Relaxed structures from a DFT study of H2S adsorbed on Si(111), with one F on each top Si atom

They can include metastable forms and reference structures, such as a clean host or a free molecule. Learned potentials proposed many of the starting structures, and made any amorphous part.

A slab (F9H11SSi54), relaxed in r2SCAN+rVV10 with the first 27 atoms held:
75
Lattice="11.531 0 0 -5.7655 9.9862 0 0 0 27" pbc="T T F"
H 1.922 1.11 5
H 5.766 1.11 5
H 9.609 1.11 5
H 0 4.438 5
H 3.844 4.438 5
H 7.687 4.438 5
H -1.922 7.767 5
H 1.922 7.767 5
H 5.766 7.767 5
Si 1.922 1.11 6.495
Si 5.766 1.11 6.495
Si 9.609 1.11 6.495
Si 0 4.438 6.495
Si 3.844 4.438 6.495
Si 7.687 4.438 6.495
Si -1.922 7.767 6.495
Si 1.922 7.767 6.495
Si 5.766 7.767 6.495
Si 0 0 7.28
Si 3.844 0 7.28
Si 7.687 0 7.28
Si -1.922 3.329 7.28
Si 1.922 3.329 7.28
Si 5.766 3.329 7.28
Si -3.844 6.657 7.28
Si 0 6.657 7.28
Si 3.844 6.657 7.28
Si 0 0 9.628
Si 3.844 0 9.628
Si 7.688 0.004 9.63
Si 1.922 3.328 9.627
Si 5.769 3.327 9.63
Si 9.606 3.326 9.63
Si -3.843 6.659 9.627
Si 0.002 6.657 9.626
Si 3.844 6.659 9.627
Si 0 2.219 10.414
Si 3.845 2.219 10.411
Si 7.688 2.219 10.432
Si -1.92 5.547 10.408
Si 1.924 5.547 10.414
Si 5.766 5.548 10.409
Si -3.843 8.877 10.415
Si 0.002 8.875 10.408
Si 3.844 8.877 10.415
Si -0.001 2.219 12.768
Si 3.844 2.218 12.765
Si 7.684 2.221 12.796
Si 1.924 5.548 12.77
Si -1.917 5.55 12.76
Si 5.767 5.551 12.761
Si -3.843 8.877 12.771
Si 0.002 8.874 12.76
Si 3.844 8.879 12.77
Si 1.922 1.111 13.526
Si 5.758 1.1 13.53
Si 9.613 1.109 13.537
Si 0.002 4.438 13.525
Si 3.849 4.437 13.52
Si 7.692 4.452 13.523
Si -1.918 7.767 13.524
Si 1.923 7.767 13.526
Si 5.766 7.768 13.526
F 1.925 1.116 15.129
F 5.716 1.061 15.129
F 9.636 1.098 15.138
F 0 4.44 15.127
F 3.86 4.438 15.127
F 7.701 4.51 15.126
F -1.913 7.763 15.126
F 1.921 7.766 15.128
F 5.765 7.758 15.128
H 5.573 3.806 16.96
S 6.523 3.234 17.714
H 5.612 2.55 18.422

A slab (F9H11SSi54), relaxed in r2SCAN+rVV10 with the first 27 atoms held:
75
Lattice="11.531 0 0 -5.7655 9.9862 0 0 0 27" pbc="T T F"
H 1.922 1.11 5
H 5.766 1.11 5
H 9.609 1.11 5
H 0 4.438 5
H 3.844 4.438 5
H 7.687 4.438 5
H -1.922 7.767 5
H 1.922 7.767 5
H 5.766 7.767 5
Si 1.922 1.11 6.495
Si 5.766 1.11 6.495
Si 9.609 1.11 6.495
Si 0 4.438 6.495
Si 3.844 4.438 6.495
Si 7.687 4.438 6.495
Si -1.922 7.767 6.495
Si 1.922 7.767 6.495
Si 5.766 7.767 6.495
Si 0 0 7.28
Si 3.844 0 7.28
Si 7.687 0 7.28
Si -1.922 3.329 7.28
Si 1.922 3.329 7.28
Si 5.766 3.329 7.28
Si -3.844 6.657 7.28
Si 0 6.657 7.28
Si 3.844 6.657 7.28
Si 0.002 0.002 9.625
Si -1.919 3.328 9.625
Si 1.921 3.327 9.625
Si 5.766 3.351 9.638
Si 3.864 6.645 9.638
Si 7.67 6.647 9.64
Si 0 6.66 9.623
Si -1.918 9.983 9.623
Si 1.917 9.983 9.619
Si 0.001 2.219 10.417
Si 3.848 2.218 10.394
Si 7.685 2.216 10.388
Si -1.922 5.55 10.399
Si 1.924 5.55 10.395
Si -3.84 8.874 10.398
Si 0.001 8.875 10.42
Si 3.841 8.874 10.387
Si 5.768 5.548 10.527
Si 3.846 2.215 12.74
Si 7.688 2.21 12.73
Si -1.915 5.55 12.747
Si 1.92 5.55 12.741
Si -3.837 8.88 12.745
Si 3.836 8.88 12.729
Si 0.001 2.218 12.775
Si 0 8.876 12.781
Si 5.772 5.55 12.953
Si 1.931 1.107 13.515
Si 5.768 1.119 13.511
Si 9.602 1.104 13.508
Si 0.004 4.444 13.515
Si 7.742 4.399 13.548
Si -1.927 7.763 13.519
Si 1.932 7.763 13.511
Si 5.761 7.832 13.547
Si 3.799 4.411 13.55
F 1.953 1.1 15.118
F 9.577 1.088 15.111
F 5.773 1.161 15.116
F 7.977 4.224 15.128
F 3.571 4.276 15.135
F 0.01 4.466 15.118
F 1.971 7.746 15.117
F -1.947 7.751 15.123
F 5.73 8.124 15.127
S 5.961 5.66 16.636
H 5.67 4.374 16.89
H 4.703 6.054 16.891

A slab (F9H11SSi54), relaxed in r2SCAN+rVV10 with the first 27 atoms held:
75
Lattice="11.531 0 0 -5.7655 9.9862 0 0 0 27" pbc="T T F"
H 1.922 1.11 5
H 5.766 1.11 5
H 9.609 1.11 5
H 0 4.438 5
H 3.844 4.438 5
H 7.687 4.438 5
H -1.922 7.767 5
H 1.922 7.767 5
H 5.766 7.767 5
Si 1.922 1.11 6.495
Si 5.766 1.11 6.495
Si 9.609 1.11 6.495
Si 0 4.438 6.495
Si 3.844 4.438 6.495
Si 7.687 4.438 6.495
Si -1.922 7.767 6.495
Si 1.922 7.767 6.495
Si 5.766 7.767 6.495
Si 0 0 7.28
Si 3.844 0 7.28
Si 7.687 0 7.28
Si -1.922 3.329 7.28
Si 1.922 3.329 7.28
Si 5.766 3.329 7.28
Si -3.844 6.657 7.28
Si 0 6.657 7.28
Si 3.844 6.657 7.28
Si 0.001 0.002 9.642
Si -1.908 3.326 9.632
Si 1.91 3.326 9.632
Si 5.766 3.33 9.603
Si -3.839 6.665 9.63
Si 0.001 6.657 9.629
Si 3.84 6.664 9.629
Si -1.926 9.978 9.63
Si 1.927 9.978 9.629
Si 3.849 2.222 10.37
Si 7.684 2.222 10.371
Si -1.92 5.547 10.415
Si 1.923 5.546 10.415
Si 5.767 5.544 10.376
Si -3.847 8.878 10.448
Si 0.001 8.876 10.416
Si 3.85 8.878 10.445
Si 0.001 2.211 10.469
Si 3.858 2.228 12.702
Si 7.674 2.229 12.704
Si 5.766 5.537 12.713
Si -1.92 5.546 12.771
Si 1.923 5.545 12.771
Si -3.851 8.88 12.821
Si 0.001 8.877 12.774
Si 3.853 8.88 12.818
Si 0.001 2.202 12.855
Si 1.98 1.128 13.542
Si 5.767 1.122 13.494
Si 9.553 1.127 13.542
Si 0.002 4.444 13.547
Si 3.855 4.432 13.496
Si 7.679 4.433 13.497
Si 5.766 7.72 13.54
Si -1.917 7.763 13.537
Si 1.921 7.763 13.536
F 2.266 1.232 15.121
F 5.767 1.154 15.097
F 9.273 1.225 15.122
F 3.879 4.416 15.099
F 7.656 4.416 15.099
F 5.763 7.468 15.127
F -1.908 7.756 15.143
F 1.914 7.756 15.142
F 0.003 4.488 15.151
S 0.008 0.25 16.518
H -4.788 9.362 16.827
H 4.804 9.36 16.824

A slab (F9H11SSi54), relaxed in r2SCAN+rVV10 with the first 27 atoms held:
75
Lattice="11.531 0 0 -5.7655 9.9862 0 0 0 27" pbc="T T F"
H 1.922 1.11 5
H 5.766 1.11 5
H 9.609 1.11 5
H 0 4.438 5
H 3.844 4.438 5
H 7.687 4.438 5
H -1.922 7.767 5
H 1.922 7.767 5
H 5.766 7.767 5
Si 1.922 1.11 6.495
Si 5.766 1.11 6.495
Si 9.609 1.11 6.495
Si 0 4.438 6.495
Si 3.844 4.438 6.495
Si 7.687 4.438 6.495
Si -1.922 7.767 6.495
Si 1.922 7.767 6.495
Si 5.766 7.767 6.495
Si 0 0 7.28
Si 3.844 0 7.28
Si 7.687 0 7.28
Si -1.922 3.329 7.28
Si 1.922 3.329 7.28
Si 5.766 3.329 7.28
Si -3.844 6.657 7.28
Si 0 6.657 7.28
Si 3.844 6.657 7.28
Si 7.696 -0.001 9.629
Si 11.523 -0.001 9.629
Si -1.921 3.329 9.629
Si 1.918 3.336 9.629
Si 5.77 3.341 9.633
Si 0.005 6.65 9.629
Si 7.679 6.647 9.633
Si 3.847 6.656 9.642
Si -1.919 9.985 9.603
Si 0.001 2.219 10.416
Si 3.846 2.213 10.369
Si 7.688 2.219 10.415
Si -1.922 5.547 10.415
Si 1.927 5.55 10.446
Si -3.837 8.878 10.369
Si -0.002 8.877 10.377
Si 3.844 8.871 10.446
Si 5.76 5.551 10.472
Si 3.846 2.203 12.702
Si -3.828 8.883 12.702
Si -0.009 8.882 12.713
Si 0.002 2.218 12.773
Si 7.687 2.22 12.771
Si -1.923 5.548 12.771
Si 1.929 5.554 12.818
Si 3.843 8.867 12.818
Si 5.752 5.556 12.859
Si 1.935 1.102 13.494
Si 5.757 1.104 13.496
Si 9.609 1.113 13.536
Si -0.003 4.437 13.536
Si 3.831 4.379 13.543
Si 7.694 4.434 13.548
Si -1.921 7.777 13.496
Si 1.883 7.79 13.54
Si 5.811 7.808 13.543
F 1.963 1.086 15.097
F 5.731 1.092 15.099
F 9.609 1.122 15.142
F 3.774 4.077 15.121
F -0.011 4.432 15.142
F -1.924 7.805 15.099
F 1.668 7.913 15.127
F 6.044 8.008 15.121
F 7.735 4.411 15.152
S 4.072 6.526 16.504
H 2.828 6.125 16.808
H 3.799 7.803 16.81
